Relaxed structures: Fm-3m Al(110) on R-3c LaCuO3(10-14)

4 cells of Al(110) on 1 of LaCuO3(10-14), with [1-10] along [1-210]; the film is strained by −2.8% and −3.4% in the plane and +3.5% along its normal. The learned potential PET-MAD placed the film on the substrate, for up to three pairs of terminations. DFT then relaxed up to 6 Å on each side of the interface, with the rest of the substrate held and the rest of the film rigid, and the same atoms of each slab alone.

The interface (Al36Cu10La10O30), relaxed in r2SCAN+rVV10:
86
Lattice="5.4696 0 0 0 7.6867 0 0 0 40.32" pbc="T T F"
O 4.43 3.675 6.936
O 4.425 7.635 6.981
Cu 2.828 3.725 7.917
Cu 2.809 7.594 7.917
O 2.447 1.822 7.977
La 5.385 1.808 8.039
La 5.31 5.649 7.973
O 2.877 5.662 8.037
O 1.282 7.429 9.023
O 1.38 3.905 9.15
O 4.1 3.575 9.473
O 4.008 0.065 9.571
La 2.696 5.646 10.599
O 5.239 5.677 10.634
O 0.277 1.839 10.693
La 2.727 1.82 10.672
Cu 0 3.753 10.693
Cu 0.023 7.599 10.671
O 1.502 7.401 11.844
O 4.006 3.593 11.974
O 4.231 0.11 12.136
O 1.239 3.954 12.136
La 0 1.873 13.359
O 2.478 1.873 13.359
Cu 2.735 3.795 13.359
La 0 5.716 13.359
O 2.992 5.716 13.359
Cu 2.735 7.638 13.359
O 3.958 0.103 14.799
O 4.128 3.664 14.774
O 1.488 3.951 14.811
O 1.301 7.506 14.768
La 2.675 1.859 15.865
La 2.778 5.693 15.858
O 0.169 1.897 16.129
O 5.285 5.733 16.13
Cu 5.44 7.658 16.147
Cu 0.007 3.815 16.153
O 4.148 0.064 17.647
O 1.32 3.909 17.692
O 1.456 0.066 17.872
O 4.017 3.893 17.87
La 5.403 1.969 18.55
La 0.075 5.805 18.547
Cu 2.717 3.368 19.04
Cu 2.759 7.218 19.025
O 1.766 2.239 20.233
O 3.701 6.087 20.213
O 0.026 0.222 20.581
O 5.449 4.081 20.601
Al 1.643 0.666 21.085
Al 3.82 4.515 21.07
Al 1.356 3.479 21.535
Al 4.119 7.321 21.523
Al 0.057 1.736 23.344
Al 2.839 1.68 23.283
Al 2.637 5.532 23.274
Al 5.417 5.594 23.34
Al 1.377 3.657 24.739
Al 4.075 3.66 24.729
Al 1.399 7.5 24.737
Al 4.095 7.497 24.754
Al 0.006 1.748 26.2
Al 2.752 1.746 26.23
Al 0 5.587 26.201
Al 2.721 5.584 26.23
Al 1.369 3.666 27.672
Al 4.104 3.666 27.672
Al 1.369 7.51 27.672
Al 4.104 7.51 27.672
Al 0.004 1.744 29.142
Al 2.738 1.744 29.142
Al 0.004 5.587 29.142
Al 2.738 5.587 29.142
Al 1.372 3.667 30.574
Al 4.107 3.667 30.574
Al 1.372 7.511 30.574
Al 4.107 7.511 30.574
Al 0.006 1.745 32.054
Al 2.741 1.745 32.054
Al 0.006 5.588 32.054
Al 2.741 5.588 32.054
Al 1.373 3.667 33.463
Al 4.108 3.667 33.463
Al 1.373 7.51 33.463
Al 4.108 7.51 33.463

The strained slab of Fm-3m Al(110) alone (Al36), relaxed in r2SCAN+rVV10:
36
Lattice="5.4696 0 0 0 7.6867 0 0 0 25.6" pbc="T T F"
Al 1.367 3.687 7.134
Al 4.101 3.687 7.134
Al 1.367 7.529 7.134
Al 4.101 7.529 7.134
Al 2.734 1.765 8.47
Al 5.469 1.765 8.47
Al 2.734 5.608 8.472
Al 5.469 5.608 8.472
Al 1.366 3.686 9.932
Al 4.101 3.686 9.932
Al 1.366 7.53 9.932
Al 4.101 7.53 9.932
Al 2.734 1.765 11.351
Al 5.468 1.765 11.351
Al 2.734 5.608 11.351
Al 5.468 5.608 11.351
Al 1.366 3.687 12.799
Al 4.101 3.687 12.799
Al 1.366 7.53 12.799
Al 4.101 7.53 12.799
Al 0 1.764 14.269
Al 2.735 1.764 14.269
Al 0 5.607 14.269
Al 2.735 5.607 14.269
Al 1.368 3.688 15.701
Al 4.103 3.688 15.701
Al 1.368 7.531 15.701
Al 4.103 7.531 15.701
Al 0.002 1.765 17.18
Al 2.737 1.765 17.18
Al 0.002 5.608 17.18
Al 2.737 5.608 17.18
Al 1.37 3.687 18.59
Al 4.105 3.687 18.59
Al 1.37 7.53 18.59
Al 4.105 7.53 18.59

The interface (Al36Cu10La10O30), relaxed in r2SCAN+rVV10:
86
Lattice="5.4696 0 0 0 7.6867 0 0 0 40.32" pbc="T T F"
O 1.741 3.692 7.011
O 3.726 7.533 7.017
O 0.215 1.701 8.036
La 2.701 1.687 8.031
Cu 0.138 3.624 7.961
La 2.767 5.53 8.034
O 5.262 5.546 8.041
Cu 5.334 7.467 7.961
O 4.037 3.493 9.033
O 1.433 7.339 9.038
O 1.268 3.834 9.627
O 4.204 7.678 9.627
O 2.49 1.778 10.695
La 5.467 1.782 10.687
Cu 2.749 3.7 10.718
La 0.003 5.625 10.686
O 2.98 5.619 10.694
Cu 2.72 7.544 10.718
O 4.237 3.536 11.892
O 1.236 7.379 11.893
O 3.974 0.062 12.193
O 1.496 3.905 12.193
O 0.257 1.825 13.416
La 2.735 1.825 13.416
Cu 0 3.746 13.416
La 2.735 5.668 13.416
O 5.212 5.668 13.416
Cu 0 7.59 13.416
O 4.01 3.566 14.698
O 1.459 7.409 14.698
O 4.225 0.087 14.9
O 1.244 3.93 14.9
La 5.456 1.86 15.989
La 0.011 5.703 15.989
O 2.446 1.842 16.152
Cu 2.744 3.768 16.158
O 3.022 5.685 16.152
Cu 2.724 7.612 16.158
O 4.281 3.51 17.536
O 1.184 7.353 17.535
O 3.962 0.133 17.737
O 1.503 3.976 17.737
La 2.807 1.991 18.575
La 2.659 5.834 18.574
Cu 0.093 3.648 19.129
Cu 5.372 7.49 19.128
O 0.506 1.742 19.623
O 4.958 5.584 19.626
O 2.628 0.208 20.577
O 2.835 4.051 20.576
Al 1.03 0.849 21.079
Al 4.433 4.691 21.081
Al 3.972 0.083 21.737
Al 1.491 3.927 21.738
Al 5.386 2.083 23.165
Al 0.079 5.927 23.165
Al 2.682 2.043 23.295
Al 2.783 5.886 23.295
Al 1.336 0.137 24.665
Al 4.11 0.127 24.7
Al 1.355 3.971 24.7
Al 4.129 3.98 24.664
Al 2.735 2.057 26.146
Al 2.731 5.9 26.147
Al 5.455 2.061 26.169
Al 0.011 5.904 26.17
Al 1.365 0.141 27.623
Al 4.1 0.141 27.623
Al 1.365 3.985 27.623
Al 4.1 3.985 27.623
Al 2.734 2.062 29.093
Al 5.469 2.062 29.093
Al 2.734 5.905 29.093
Al 5.469 5.905 29.093
Al 1.367 0.142 30.525
Al 4.102 0.142 30.525
Al 1.367 3.986 30.525
Al 4.102 3.986 30.525
Al 0.002 2.063 32.005
Al 2.736 2.063 32.005
Al 0.002 5.906 32.005
Al 2.736 5.906 32.005
Al 1.369 0.141 33.414
Al 4.104 0.141 33.414
Al 1.369 3.985 33.414
Al 4.104 3.985 33.414
